Relaxed structures from a DFT study of interstitial H in amorphous Ga-Zn oxide (Ga:Zn = 5:1)

They can include metastable forms and reference structures, such as a clean host or a free molecule. Learned potentials proposed many of the starting structures, and made any amorphous part.

A periodic cell (Ga60HO102Zn12, charge +1), relaxed in r2SCAN:
175
Lattice="12.78 0 0 0 12.78 0 0 0 12.78" pbc="T T T"
O 12.03 0.036 0.083
Zn 9.418 3.798 0.074
O 12.147 5.36 0.215
Ga 9.925 8.645 0.205
Ga 1.047 6.109 0.289
O 6.792 5.239 0.447
O 1.801 4.445 0.534
O 4.943 2.188 0.714
Ga 7.186 9.241 0.678
O 10.825 10.259 0.668
O 8.213 2.362 0.797
O 10.964 2.68 0.895
Ga 0.05 3.434 0.918
O 0.617 9.339 0.892
O 2.225 12.584 0.94
O 8.428 7.84 0.956
H 11.984 8.023 1.216
Zn 4.877 4.294 1.29
O 9.563 5.194 1.445
Ga 8.021 12.361 1.37
Ga 0.539 0.224 1.473
Zn 4.033 0.522 1.512
Ga 8.02 6.126 1.459
Ga 6.558 2.185 1.593
Ga 4.565 7.51 1.554
O 11.137 7.93 1.682
O 7.81 10.594 1.833
O 1.274 6.755 2.014
O 6.112 8.365 2.051
O 9.502 0.255 2.222
O 0.751 1.987 2.192
Ga 9.655 2.142 2.228
O 3.353 8.823 2.177
O 6.683 0.486 2.266
O 4.306 5.889 2.253
Zn 11.004 6.018 2.32
Ga 1.539 8.587 2.269
Ga 11.778 10.144 2.313
O 12.556 4.423 2.668
O 12.37 11.948 2.673
O 6.005 3.478 2.764
O 4.495 11.933 2.928
O 3.79 1.781 3.233
Ga 1.385 5.356 3.231
O 7.325 6.17 3.174
O 8.706 3.296 3.426
O 0.284 9.24 3.445
Ga 8.54 10.4 3.509
O 10.354 10.622 3.497
O 10.972 1.718 3.628
Ga 2.051 2.001 3.622
Ga 10.792 12.543 3.587
O 2.739 4.282 3.831
Ga 6.753 7.886 3.795
Ga 12.22 2.99 3.908
Ga 7.117 4.486 3.898
Ga 5.941 12.676 3.937
Ga 3.865 9.059 3.985
O 8.456 8.66 4.073
Zn 4.194 5.742 4.224
O 10.744 6.572 4.241
Ga 3.261 12.03 4.28
Ga 4.867 2.743 4.413
O 7.478 11.636 4.44
O 1.747 0.29 4.457
O 3.207 7.427 4.55
O 5.562 9.34 4.522
O 2.658 10.304 4.602
O 6.351 1.593 4.782
O 0.953 2.766 4.907
O 5.48 4.447 4.983
O 0.846 5.657 4.982
Ga 9.422 3.551 5.091
Ga 9.863 7.959 5.088
Ga 0.925 9.801 5.089
O 11.204 3.926 5.242
Ga 11.854 5.646 5.355
O 10.376 12.445 5.436
O 8.135 4.795 5.519
O 6.269 7.204 5.495
O 4.565 12.573 5.47
Ga 2.097 4.154 5.725
O 0.095 11.202 5.85
O 11.225 8.881 5.944
O 3.634 2.614 5.976
Ga 0.826 0.075 6.116
O 9.039 2.154 6.2
O 1.143 8.325 6.204
Ga 7.59 11.397 6.257
Ga 7.236 1.633 6.427
O 3.3 5.473 6.42
Ga 2.692 7.227 6.391
Ga 5.636 8.832 6.399
Zn 10.946 10.803 6.427
Ga 7.446 6.193 6.5
Ga 10.431 1.01 6.644
O 8.922 7.364 6.608
O 8.957 10.255 6.599
Ga 3.897 0.938 6.779
O 12.31 1.309 6.804
O 6.089 10.57 6.95
Zn 4.96 4.383 6.991
O 11.833 6.234 7.098
Ga 12.369 8.011 7.119
O 3.952 8.459 7.067
O 7.267 0.042 7.328
O 2.253 0.103 7.277
O 6.207 2.749 7.366
O 1.309 4.031 7.431
Ga 8.484 8.848 7.677
Ga 0.037 2.726 7.923
O 6.292 5.682 7.858
O 6.742 8.34 7.972
O 11.701 11.336 8.306
O 4.533 0.304 8.418
O 9.912 0.879 8.403
O 11.203 3.544 8.429
Ga 5.759 11.644 8.45
Ga 11.169 5.366 8.582
O 2.049 7.443 8.602
O 1.825 10.301 8.648
Ga 3.25 9.017 8.712
O 12.134 8.545 8.835
Ga 2.566 3.683 8.878
O 4.386 3.745 8.88
Ga 2.867 11.967 8.889
O 9.635 6.302 9.05
Ga 5.92 7.08 9.015
O 1.364 2.268 9.118
Ga 6.16 2.975 9.167
Ga 0.088 10.22 9.161
O 4.255 10.647 9.184
Zn 9.615 2.605 9.317
O 9.146 9.325 9.292
O 7.96 3.702 9.388
Ga 10.997 12.605 9.403
O 4.528 8.003 9.838
Zn 10.484 8.062 9.771
Ga 1.274 6.486 9.914
Ga 8.384 5.345 10.047
O 12.257 5.883 10.01
O 6.945 11.377 9.974
O 12.156 0.865 10.332
O 2.132 4.887 10.263
O 6.819 6.323 10.493
Ga 8.59 10.591 10.517
O 2.043 12.531 10.451
O 6.301 1.906 10.635
Ga 1.238 1.415 10.751
O 10.153 11.634 10.782
O 12.741 10.258 11.059
O 9.743 2.054 11.21
O 2.874 2.282 11.303
O 9.634 4.976 11.365
Ga 4.498 8.915 11.462
Zn 7.929 1.537 11.616
Zn 4.662 1.658 11.607
Ga 11.166 5.945 11.576
O 10.818 7.746 11.637
O 1.313 7.297 11.669
O 2.886 9.775 11.693
Ga 6.13 11.664 11.656
Ga 2.784 4.013 11.793
Ga 5.717 5.898 11.935
Ga 11.383 1.602 11.96
Ga 1.179 9.171 11.961
O 0.242 2.512 12.062
O 4.469 4.595 12.113
O 8.521 9.636 12.06
Ga 11.467 11.258 12.066
Zn 2.83 11.759 12.055
O 4.629 12.517 12.135
O 5.839 9.906 12.274
O 7.634 12.504 12.37
O 4.721 7.392 12.501

A periodic cell (Ga60HO102Zn12, charge +1), relaxed in HSE06:
175
Lattice="12.78 0 0 0 12.78 0 0 0 12.78" pbc="T T T"
O 12.019 0.028 0.082
Zn 9.425 3.812 0.094
O 12.143 5.36 0.206
Ga 9.929 8.646 0.203
Ga 1.037 6.106 0.295
O 6.787 5.259 0.447
O 1.787 4.444 0.514
O 4.955 2.183 0.719
Ga 7.192 9.251 0.68
O 10.85 10.248 0.661
O 8.21 2.367 0.798
O 10.961 2.683 0.892
Ga 0.049 3.429 0.912
O 8.426 7.847 0.948
O 0.623 9.313 0.883
O 2.219 12.589 0.935
H 11.991 8.043 1.217
Zn 4.891 4.302 1.29
Ga 8.021 12.365 1.374
Ga 0.533 0.227 1.46
Zn 4.015 0.543 1.521
O 9.548 5.207 1.459
Ga 8.009 6.141 1.462
Ga 6.561 2.183 1.604
Ga 4.576 7.517 1.552
O 11.143 7.931 1.668
O 7.816 10.6 1.835
O 1.276 6.746 2.018
O 6.117 8.373 2.054
O 9.5 0.261 2.222
O 0.749 1.98 2.188
Ga 9.653 2.143 2.225
O 4.32 5.901 2.248
O 3.35 8.807 2.188
O 6.694 0.49 2.278
Zn 10.99 6.037 2.323
Ga 1.536 8.578 2.264
Ga 11.777 10.16 2.316
O 12.555 4.418 2.659
O 12.366 11.958 2.666
O 6.008 3.478 2.765
O 4.49 11.958 2.934
O 3.77 1.806 3.235
Ga 1.365 5.352 3.237
O 7.316 6.176 3.174
O 8.698 3.291 3.422
O 0.29 9.254 3.434
Ga 8.54 10.404 3.509
O 10.349 10.635 3.484
O 10.973 1.724 3.616
Ga 2.032 1.98 3.626
Ga 10.792 12.553 3.58
O 2.731 4.309 3.844
Ga 6.755 7.894 3.798
Ga 12.211 2.999 3.903
Ga 7.107 4.491 3.895
Ga 5.941 12.677 3.939
Ga 3.859 9.05 3.99
O 8.456 8.668 4.08
Zn 4.184 5.735 4.212
O 10.741 6.581 4.249
Ga 3.261 12.022 4.286
Ga 4.857 2.738 4.426
O 7.469 11.626 4.443
O 1.75 0.283 4.474
O 5.551 9.331 4.527
O 3.211 7.425 4.562
O 2.656 10.299 4.594
O 6.336 1.587 4.789
O 0.947 2.777 4.889
O 5.472 4.442 4.978
O 0.823 5.648 4.982
Ga 9.406 3.546 5.084
Ga 9.855 7.96 5.098
Ga 0.928 9.792 5.086
O 11.184 3.931 5.225
Ga 11.838 5.644 5.359
O 10.4 12.45 5.431
O 8.129 4.799 5.508
O 6.279 7.214 5.495
O 4.56 12.566 5.47
Ga 2.089 4.164 5.72
O 11.22 8.878 5.945
O 0.109 11.188 5.858
O 3.638 2.6 5.981
Ga 0.827 0.061 6.13
O 9.039 2.143 6.185
O 1.14 8.317 6.202
Ga 7.583 11.392 6.258
Ga 7.235 1.629 6.427
O 3.283 5.474 6.435
Ga 2.697 7.229 6.393
Ga 5.631 8.829 6.402
Zn 10.95 10.803 6.429
Ga 7.441 6.193 6.497
Ga 10.438 1.013 6.638
O 8.913 7.366 6.613
O 8.952 10.257 6.604
Ga 3.891 0.924 6.777
O 12.318 1.309 6.8
Zn 4.957 4.381 6.991
O 6.094 10.561 6.96
O 11.825 6.236 7.097
Ga 12.365 8.01 7.113
O 3.949 8.459 7.071
O 7.27 0.039 7.318
O 2.251 0.099 7.286
O 6.231 2.758 7.369
O 1.317 4.008 7.425
Ga 8.473 8.852 7.676
Ga 0.042 2.72 7.922
O 6.288 5.691 7.852
O 6.738 8.335 7.969
O 11.709 11.338 8.311
O 4.534 0.286 8.406
O 9.931 0.883 8.395
O 11.219 3.549 8.429
Ga 5.755 11.631 8.456
Ga 11.183 5.366 8.585
O 2.049 7.454 8.622
Ga 3.249 9.015 8.716
O 1.828 10.301 8.66
O 12.125 8.555 8.82
Ga 2.568 3.677 8.874
O 4.387 3.728 8.871
Ga 2.869 11.963 8.893
Ga 5.926 7.081 9.017
O 1.358 2.277 9.127
O 9.648 6.288 9.06
Ga 6.169 2.978 9.164
Ga 0.09 10.218 9.161
O 4.252 10.642 9.185
Zn 9.627 2.607 9.317
O 9.129 9.315 9.293
O 7.968 3.706 9.389
Ga 11 12.606 9.402
O 4.539 8.007 9.84
Zn 10.48 8.06 9.763
Ga 1.284 6.483 9.924
O 12.265 5.887 10.011
O 6.948 11.374 9.977
Ga 8.392 5.341 10.054
O 12.163 0.849 10.338
O 2.144 4.886 10.254
O 6.818 6.309 10.489
Ga 8.592 10.585 10.515
O 2.056 12.538 10.453
O 6.306 1.923 10.635
Ga 1.244 1.415 10.75
O 10.16 11.62 10.771
O 12.748 10.25 11.057
O 9.751 2.037 11.203
O 2.878 2.29 11.299
O 9.637 4.974 11.371
Ga 4.504 8.917 11.461
Zn 7.933 1.539 11.621
Zn 4.668 1.658 11.611
Ga 11.166 5.947 11.57
O 10.8 7.739 11.63
O 1.314 7.289 11.675
O 2.892 9.768 11.701
Ga 6.138 11.662 11.658
Ga 2.787 4.017 11.787
Ga 5.714 5.904 11.933
Ga 11.383 1.594 11.956
Ga 1.186 9.163 11.957
O 0.243 2.491 12.071
O 4.463 4.61 12.118
O 8.53 9.649 12.067
Ga 11.472 11.252 12.057
Zn 2.843 11.759 12.056
O 4.638 12.515 12.12
O 5.849 9.904 12.267
O 7.631 12.507 12.38
O 4.732 7.401 12.502

A periodic cell (Ga60HO102Zn12, charge -1), relaxed in r2SCAN:
175
Lattice="12.78 0 0 0 12.78 0 0 0 12.78" pbc="T T T"
O 12.084 0.06 0.031
Zn 9.401 3.867 0.132
O 12.111 5.348 0.203
Ga 0.986 6.119 0.296
Ga 9.991 8.663 0.258
O 1.784 4.46 0.511
O 6.79 5.207 0.488
Ga 7.207 9.232 0.645
O 10.797 10.355 0.614
O 4.989 2.153 0.703
O 8.232 2.382 0.786
O 10.958 2.685 0.863
Ga 0.058 3.431 0.903
O 8.419 7.828 0.891
O 0.719 9.505 0.895
O 2.262 12.542 0.927
Zn 4.967 4.387 1.266
Ga 8.02 12.354 1.388
Ga 0.56 0.133 1.459
Zn 4.069 0.495 1.48
O 9.584 5.261 1.494
Ga 8.002 6.15 1.451
Ga 4.624 7.46 1.469
Ga 6.582 2.213 1.597
O 11.063 8.169 1.775
O 7.784 10.593 1.849
O 1.298 6.743 2.003
O 6.129 8.359 2.045
O 0.785 1.912 2.14
O 3.378 8.759 2.141
O 9.534 0.243 2.186
Ga 9.683 2.126 2.219
Ga 1.541 8.581 2.22
Ga 11.736 9.926 2.243
O 6.756 0.548 2.342
O 4.353 5.905 2.3
Zn 10.906 6.353 2.272
O 12.663 4.351 2.646
O 12.39 11.843 2.627
O 6.008 3.486 2.793
O 4.557 11.948 2.909
O 3.813 1.781 3.234
Ga 1.437 5.331 3.206
O 7.339 6.177 3.186
O 8.72 3.29 3.419
O 0.323 9.162 3.456
Ga 8.544 10.411 3.514
O 10.354 10.597 3.482
Ga 10.847 12.48 3.514
O 11.017 1.695 3.588
Ga 2.056 1.932 3.566
Ga 6.752 7.894 3.792
Ga 12.259 2.975 3.886
O 2.823 4.316 3.86
Ga 7.141 4.497 3.916
Ga 3.886 9.013 3.932
Ga 5.96 12.734 3.976
O 8.445 8.675 4.099
Ga 3.292 11.987 4.231
Zn 4.252 5.774 4.259
O 10.753 6.574 4.26
O 1.767 0.237 4.415
Ga 4.861 2.787 4.413
O 7.492 11.671 4.449
O 5.567 9.346 4.507
O 3.237 7.421 4.589
O 2.694 10.273 4.565
O 6.328 1.646 4.913
O 1.012 2.744 4.863
O 5.527 4.463 5.037
O 0.878 5.633 4.957
Ga 9.447 3.563 5.077
Ga 9.884 7.98 5.069
Ga 0.963 9.755 5.061
O 11.236 3.911 5.216
Ga 11.891 5.635 5.331
O 10.443 12.447 5.383
O 4.555 12.573 5.44
O 8.184 4.831 5.522
O 6.28 7.22 5.508
Ga 2.167 4.151 5.704
O 0.139 11.156 5.832
O 11.233 8.893 5.947
O 3.667 2.628 5.982
Ga 0.836 0.038 6.066
O 9.053 2.15 6.162
O 1.158 8.306 6.221
Ga 7.592 11.464 6.265
Ga 2.729 7.24 6.434
Ga 5.64 8.889 6.391
Zn 10.982 10.818 6.393
O 3.34 5.485 6.474
Ga 7.487 6.238 6.513
Ga 10.454 1.014 6.582
Ga 7.234 1.74 6.561
O 8.956 7.411 6.608
O 8.979 10.34 6.596
Ga 3.869 0.935 6.736
O 12.342 1.292 6.74
O 6.068 10.653 6.914
Zn 5.061 4.463 7.066
O 11.845 6.223 7.079
Ga 12.368 8.002 7.113
O 3.959 8.517 7.066
O 2.241 0.102 7.248
O 7.257 0.095 7.366
O 1.324 4.02 7.379
O 6.49 2.985 7.612
Ga 8.534 8.914 7.65
Ga 0.09 2.69 7.859
O 6.399 5.79 7.941
O 6.78 8.465 7.925
O 9.964 0.888 8.348
O 11.74 11.339 8.278
O 4.532 0.376 8.376
O 11.321 3.543 8.386
Ga 5.774 11.72 8.442
Ga 11.172 5.355 8.571
O 2.078 7.462 8.634
O 1.837 10.313 8.644
Ga 3.286 9.057 8.734
O 4.305 3.703 8.808
O 12.125 8.533 8.829
Ga 2.512 3.719 8.854
Ga 2.863 11.997 8.871
H 8.719 3.834 8.967
O 1.386 2.256 9.093
O 9.645 6.278 9.054
Ga 6.093 7.243 9.097
Ga 0.097 10.2 9.146
O 4.263 10.727 9.139
Zn 9.767 2.622 9.292
O 9.197 9.363 9.268
Ga 5.977 3.025 9.381
Ga 11.019 12.606 9.368
Zn 10.45 8.025 9.779
O 4.584 8.083 9.805
Ga 1.265 6.509 9.93
Ga 8.326 5.278 10.02
O 12.254 5.886 10.005
O 6.955 11.361 9.967
O 12.165 0.888 10.292
O 2.12 4.897 10.262
O 6.281 1.629 10.545
O 6.785 4.3 10.482
Ga 8.611 10.59 10.518
O 2.063 12.548 10.45
O 7.072 6.768 10.584
Ga 1.246 1.431 10.746
O 10.168 11.658 10.742
O 12.76 10.266 11.034
O 9.736 1.999 11.147
O 2.886 2.288 11.314
O 9.617 4.942 11.357
Ga 4.532 8.82 11.506
Zn 7.918 1.527 11.592
Zn 4.66 1.603 11.622
Ga 11.131 5.941 11.565
O 10.808 7.741 11.64
O 2.912 9.728 11.632
Ga 6.136 11.648 11.645
Ga 5.957 5.626 11.684
O 1.288 7.309 11.683
Ga 2.802 4.031 11.798
Ga 11.381 1.617 11.938
O 0.232 2.548 12.019
Ga 1.185 9.184 11.968
Ga 11.486 11.284 12.031
Zn 2.84 11.7 12.038
O 4.468 4.611 12.139
O 8.546 9.671 12.068
O 4.625 12.473 12.161
O 5.836 9.899 12.284
O 4.814 7.28 12.445
O 7.609 12.513 12.401

A periodic cell (Ga60HO102Zn12, charge -1), relaxed in HSE06:
175
Lattice="12.78 0 0 0 12.78 0 0 0 12.78" pbc="T T T"
O 12.075 0.052 0.032
Zn 9.416 3.877 0.151
O 12.116 5.332 0.182
Ga 0.978 6.111 0.298
Ga 9.99 8.667 0.255
O 1.779 4.458 0.493
O 6.79 5.219 0.48
Ga 7.208 9.242 0.648
O 10.815 10.347 0.599
O 5 2.151 0.708
O 8.232 2.386 0.788
O 10.957 2.683 0.863
Ga 0.06 3.425 0.896
O 8.415 7.839 0.891
O 0.725 9.488 0.89
O 2.258 12.542 0.923
Zn 4.975 4.393 1.264
Ga 7.989 6.165 1.446
Ga 8.018 12.358 1.393
Ga 0.557 0.131 1.451
Zn 4.058 0.506 1.487
O 9.573 5.285 1.495
Ga 4.63 7.465 1.469
Ga 6.587 2.212 1.605
O 11.056 8.184 1.777
O 7.785 10.599 1.852
O 1.294 6.733 2.003
O 6.13 8.364 2.048
O 0.787 1.9 2.139
O 9.528 0.247 2.19
Ga 9.682 2.123 2.217
Ga 1.536 8.569 2.216
O 3.372 8.743 2.15
Ga 11.734 9.934 2.24
O 6.762 0.551 2.35
O 4.368 5.911 2.296
Zn 10.861 6.388 2.304
O 12.669 4.334 2.634
O 12.385 11.846 2.619
O 6.013 3.486 2.793
O 4.555 11.97 2.92
O 3.801 1.8 3.238
Ga 1.417 5.324 3.207
O 7.334 6.183 3.182
O 8.719 3.29 3.413
O 0.331 9.174 3.45
Ga 8.544 10.414 3.513
O 10.349 10.608 3.47
Ga 10.847 12.484 3.508
O 11.019 1.696 3.579
Ga 2.045 1.917 3.569
Ga 6.755 7.901 3.792
Ga 12.254 2.977 3.879
O 2.812 4.336 3.865
Ga 7.132 4.504 3.911
Ga 3.881 9.008 3.934
Ga 5.964 12.736 3.979
O 8.446 8.683 4.107
Zn 4.239 5.768 4.248
Ga 3.297 11.984 4.242
O 10.741 6.585 4.282
O 1.775 0.234 4.432
Ga 4.858 2.782 4.422
O 5.557 9.338 4.511
O 7.487 11.664 4.452
O 3.24 7.422 4.596
O 2.696 10.272 4.562
O 1.009 2.751 4.848
O 6.323 1.641 4.918
O 5.52 4.459 5.031
O 0.854 5.624 4.951
Ga 9.433 3.559 5.07
Ga 9.872 7.986 5.092
Ga 0.969 9.751 5.059
O 11.22 3.915 5.196
Ga 11.876 5.631 5.337
O 10.463 12.45 5.38
O 4.557 12.573 5.443
O 8.176 4.833 5.513
O 6.29 7.228 5.503
Ga 2.162 4.155 5.698
O 0.154 11.148 5.84
O 3.669 2.619 5.982
O 11.228 8.892 5.954
Ga 0.841 0.029 6.078
O 9.055 2.145 6.155
O 1.156 8.3 6.22
Ga 7.59 11.459 6.266
Ga 2.732 7.242 6.43
Ga 5.635 8.886 6.39
Zn 10.987 10.819 6.398
O 3.323 5.487 6.478
Ga 7.48 6.237 6.509
Ga 10.463 1.016 6.575
Ga 7.237 1.736 6.562
O 8.944 7.413 6.62
O 8.974 10.338 6.604
Ga 3.869 0.929 6.737
O 12.351 1.295 6.734
O 6.076 10.645 6.921
Zn 5.054 4.463 7.066
O 11.838 6.226 7.079
Ga 12.367 8.002 7.111
O 3.957 8.514 7.07
O 2.244 0.102 7.256
O 7.261 0.091 7.356
O 1.333 4.001 7.372
O 6.498 2.98 7.612
Ga 8.519 8.918 7.656
Ga 0.093 2.689 7.856
O 6.385 5.799 7.927
O 6.772 8.458 7.92
O 9.985 0.893 8.338
O 11.748 11.341 8.283
O 4.535 0.359 8.367
O 11.334 3.551 8.385
Ga 5.772 11.709 8.445
Ga 11.179 5.357 8.576
O 2.075 7.473 8.651
Ga 3.286 9.055 8.735
O 1.84 10.315 8.654
O 4.304 3.686 8.8
O 12.118 8.544 8.817
Ga 2.514 3.714 8.852
Ga 2.869 11.992 8.873
H 8.723 3.842 8.961
O 1.375 2.267 9.101
O 9.654 6.27 9.065
Ga 6.088 7.241 9.092
Ga 0.102 10.199 9.146
O 4.262 10.721 9.135
Zn 9.783 2.623 9.296
O 9.18 9.354 9.274
Ga 5.985 3.033 9.375
Ga 11.023 12.607 9.366
Zn 10.45 8.027 9.777
O 4.587 8.086 9.805
Ga 1.272 6.508 9.939
Ga 8.333 5.281 10.032
O 12.26 5.893 10.003
O 6.956 11.364 9.973
O 12.174 0.868 10.302
O 2.129 4.898 10.252
O 2.078 12.555 10.449
O 6.286 1.653 10.549
O 6.782 4.314 10.469
Ga 8.611 10.587 10.519
O 7.065 6.765 10.575
Ga 1.253 1.431 10.744
O 10.173 11.646 10.73
O 12.77 10.26 11.033
O 9.748 1.981 11.142
O 2.891 2.297 11.303
O 9.624 4.932 11.358
Ga 4.536 8.821 11.505
Zn 7.925 1.523 11.597
Zn 4.667 1.603 11.628
Ga 11.132 5.939 11.559
O 10.79 7.731 11.641
O 2.917 9.723 11.64
Ga 5.957 5.627 11.679
O 1.285 7.303 11.69
Ga 6.142 11.646 11.651
Ga 2.806 4.034 11.79
Ga 11.386 1.607 11.938
O 0.237 2.525 12.028
Ga 1.193 9.178 11.968
Ga 11.492 11.281 12.019
Zn 2.851 11.702 12.038
O 4.464 4.627 12.138
O 8.547 9.682 12.074
O 4.633 12.472 12.155
O 5.843 9.897 12.279
O 4.816 7.289 12.449
O 7.607 12.514 12.409

A periodic cell (Ga60HO102Zn12, charge -1), relaxed in r2SCAN:
175
Lattice="12.78 0 0 0 12.78 0 0 0 12.78" pbc="T T T"
O 12.109 0.102 0.065
Zn 9.295 3.851 0.218
Ga 9.921 8.734 0.236
O 11.918 5.492 0.302
Ga 0.765 6.305 0.338
O 6.787 5.16 0.43
O 1.614 4.639 0.623
O 10.722 10.44 0.614
Ga 7.146 9.247 0.708
O 4.87 2.082 0.803
O 8.171 2.335 0.867
O 10.871 2.69 0.929
O 8.335 7.83 0.889
O 0.666 9.641 0.896
Ga 12.676 3.528 1.003
O 2.264 12.532 1.027
Ga 8.001 12.33 1.438
Ga 0.547 0.167 1.529
Zn 4.162 0.268 1.524
Zn 4.473 4.014 1.531
Ga 7.897 6.151 1.455
Ga 6.514 2.145 1.609
O 9.44 5.231 1.574
Ga 4.445 7.569 1.672
O 11.044 8.225 1.692
O 1.414 6.931 1.917
O 7.769 10.566 1.914
Zn 10.84 6.373 2.088
O 6.036 8.381 2.134
O 3.387 9.054 2.082
O 0.712 1.966 2.184
Ga 1.574 8.767 2.225
Ga 11.716 9.973 2.221
O 9.449 0.256 2.307
O 6.568 0.416 2.284
Ga 9.665 2.126 2.324
O 4.055 5.961 2.447
O 12.447 4.412 2.707
Ga 2.212 5.383 2.727
O 12.354 11.877 2.661
O 5.983 3.432 2.797
O 3.016 3.718 2.931
O 4.616 11.58 3.112
O 7.152 6.152 3.162
O 3.911 1.345 3.397
Ga 2.171 2.091 3.441
O 8.758 3.308 3.512
O 0.344 9.276 3.467
O 10.364 10.606 3.513
Ga 8.57 10.364 3.576
Ga 10.829 12.486 3.601
O 11.028 1.671 3.663
Ga 4.167 9.636 3.747
Ga 6.795 7.923 3.838
Ga 12.333 2.92 3.861
Ga 7.188 4.444 3.905
Ga 6.017 12.637 4.042
O 10.849 6.607 4.07
O 8.528 8.59 4.066
Ga 3.311 12.298 4.316
O 1.706 0.418 4.44
Ga 4.928 2.702 4.385
O 1.409 5.595 4.406
O 3.607 7.815 4.431
Ga 12.309 5.619 4.544
Zn 4.627 6.092 4.508
O 7.575 11.664 4.505
O 5.802 9.454 4.612
O 2.755 10.522 4.604
O 6.453 1.606 4.793
O 1.156 2.917 4.814
O 5.555 4.423 4.994
Ga 1.04 9.99 5.01
Ga 9.606 3.731 5.121
Ga 9.987 7.898 5.06
O 11.408 4.031 5.161
O 8.206 4.876 5.506
O 6.229 7.161 5.495
O 10.399 12.466 5.466
O 4.651 12.63 5.563
Ga 2.098 4.284 5.737
O 11.286 8.894 5.908
O 0.145 11.301 5.863
O 3.718 2.706 5.953
Ga 0.868 0.187 6.115
Ga 2.838 7.462 6.081
O 9.148 2.299 6.21
O 3.373 5.627 6.192
O 1.33 8.545 6.161
O 12.661 6.287 6.312
Ga 7.673 11.441 6.334
Ga 7.358 1.707 6.429
Ga 5.657 8.896 6.436
Zn 10.996 10.809 6.413
Ga 7.478 6.225 6.544
Ga 10.485 1.072 6.629
O 8.97 7.376 6.579
O 9.002 10.244 6.598
Ga 3.996 1.043 6.845
O 12.359 1.437 6.771
H 12.021 5.78 6.924
Zn 4.993 4.326 6.979
Ga 12.532 8.014 6.965
O 6.174 10.606 7.061
O 4.016 8.447 7.162
O 7.366 0.122 7.332
O 2.31 0.218 7.283
O 6.184 2.679 7.398
O 1.38 4.093 7.442
Ga 8.53 8.839 7.678
O 6.265 5.673 7.841
O 6.785 8.266 7.937
Ga 0.006 2.843 7.969
O 11.7 11.374 8.293
O 9.925 0.891 8.372
O 4.572 0.371 8.487
Ga 10.983 5.406 8.464
Ga 5.732 11.662 8.519
O 11.188 3.494 8.62
O 1.799 10.378 8.636
O 12.098 8.537 8.674
O 1.958 7.572 8.776
Ga 3.193 9.034 8.764
O 4.363 3.749 8.879
Ga 2.834 12.021 8.892
Ga 2.544 3.755 8.953
Ga 5.878 7.066 9.029
Ga 0.053 10.193 9.1
O 1.337 2.354 9.164
Ga 6.123 2.922 9.209
O 9.414 6.325 9.166
O 4.209 10.699 9.176
O 9.151 9.361 9.296
Zn 9.603 2.595 9.362
Ga 10.995 12.64 9.394
O 7.89 3.644 9.452
Zn 10.48 8.014 9.695
O 4.543 8.059 9.877
Ga 1.108 6.548 9.967
O 6.917 11.399 10.029
Ga 8.24 5.304 10.149
O 12.126 5.905 10.053
O 2.09 4.974 10.321
O 12.144 0.892 10.368
O 6.594 6.19 10.54
Ga 8.596 10.607 10.532
O 2.069 12.622 10.48
O 6.201 1.909 10.728
Ga 1.173 1.478 10.785
O 10.128 11.691 10.762
O 12.689 10.294 10.998
O 9.689 1.973 11.228
O 2.768 2.352 11.425
O 9.503 4.942 11.458
Ga 4.438 8.866 11.543
Ga 11.001 5.984 11.554
O 10.685 7.793 11.604
Zn 7.878 1.541 11.664
Zn 4.546 1.665 11.685
O 1.154 7.396 11.697
O 2.845 9.786 11.654
Ga 6.108 11.64 11.713
Ga 2.588 4.093 11.896
Ga 11.344 1.66 11.997
Ga 1.106 9.254 11.968
Ga 11.469 11.345 12.04
O 0.146 2.677 12.084
Ga 5.572 5.806 12.067
O 8.451 9.705 12.094
Zn 2.773 11.758 12.076
O 4.599 12.489 12.224
O 5.766 9.893 12.344
O 4.268 4.581 12.398
O 7.571 12.518 12.452
O 4.631 7.358 12.617
